Relaxed point defects in Y3BiO7 (P-1)

Each is one defect in a periodic cell, named by the atoms that it adds and removes. Nearby atoms may have rearranged, and its site needn't be the most stable one. Unless it was free, the lattice is the bulk crystal's, which may come from another functional.

One O vacancy (Bi8O55Y24), relaxed in r2SCAN:
87
Lattice="-3.2845 6.1222 7.3084 -5.2491 -6.7227 7.3045 2.4763 -13.445 14.6109" pbc="T T T"
O -0.871 0.23 3.679
Y -1.885 -1.948 4.491
O -3.284 -3.835 4.902
O -2.284 2.638 4.88
O -0.887 -3.175 6.152
Y -1.951 -5.094 6.317
O -2.308 -0.72 6.428
Bi -4.246 -0.343 7.284
O -3.48 1.582 7.414
Bi -5.227 -6.585 7.501
Y -0.924 -2.076 8.079
O -0.643 -6.336 8.198
O -2.276 -3.98 8.302
O -3.208 -1.148 8.947
O -3.974 -7.745 9.008
Y -3.123 3.084 9.117
Y -4.123 -3.266 9.234
Y -1.168 -5.118 10.079
O -3.494 -4.929 10.596
O -2.444 1.499 10.611
O -2.104 -7.213 10.906
Bi -4.119 -6.912 10.949
Bi -3.129 -0.424 10.955
O -5.101 0.064 11.246
O -4.817 -8.829 11.345
O 0.369 -6.352 11.254
O -3.855 -2.359 11.315
Y -0.68 -8.655 11.839
Y -6.21 -2.211 11.858
O -2.016 -10.473 12.163
O -1.073 -4.065 12.161
Y -4.092 -10.395 12.799
Y -3.187 -3.995 12.787
O -4.145 -6.191 12.971
O -3.048 0.259 12.975
O 0.331 -9.892 13.502
O -5.207 -3.467 13.465
O -6.511 -0.885 13.748
Y -0.891 -11.739 13.847
O -1.08 -7.424 13.796
Y -6.411 -5.299 13.817
O -3.799 -8.932 14.5
O -2.829 -2.5 14.478
Bi -3.049 -7.023 14.613
O -3.201 -11.557 14.733
O -2.288 -5.113 14.672
O 0.162 -13.037 15.438
Y 0.342 -8.747 15.449
Y -5.178 -2.34 15.402
O -4.973 -6.678 15.507
O -6.353 -4.215 15.728
O -0.904 -10.491 15.779
O -2.968 -14.298 16.258
O -2.082 -7.819 16.298
Y -2.922 -10.036 16.437
Y -1.928 -3.638 16.385
O -5.083 -9.987 16.992
O -4.039 -3.525 17.04
Y 0.052 -11.831 17.372
Y -5.368 -5.401 17.415
O -2.238 -11.63 17.93
O -1.242 -5.222 17.856
O -6.42 -7.637 18.008
O -0.958 -14.072 18.118
Bi -2.92 -13.561 18.263
Bi -1.911 -7.152 18.321
O -3.642 -15.51 18.573
O -2.598 -9.102 18.632
O -3.897 -6.699 18.607
Y -4.937 -8.95 19.113
Y -2.948 -17.044 19.955
Y -1.902 -10.663 20.15
O -2.823 -12.915 20.298
O -1.703 -6.378 20.283
O -3.945 -10.19 20.766
Y -5.194 -12 21.037
O -5.43 -7.748 20.984
O -2.494 -15.77 21.816
O -1.553 -9.107 21.865
Bi -7.272 -7.335 21.925
Y -3.907 -9.041 22.724
O -3.643 -13.424 22.836
O -5.144 -10.908 23.018
O -3.758 -16.729 24.333
O -2.784 -10.281 24.353
Y -4.158 -12.127 24.682
O -5.184 -14.365 25.275
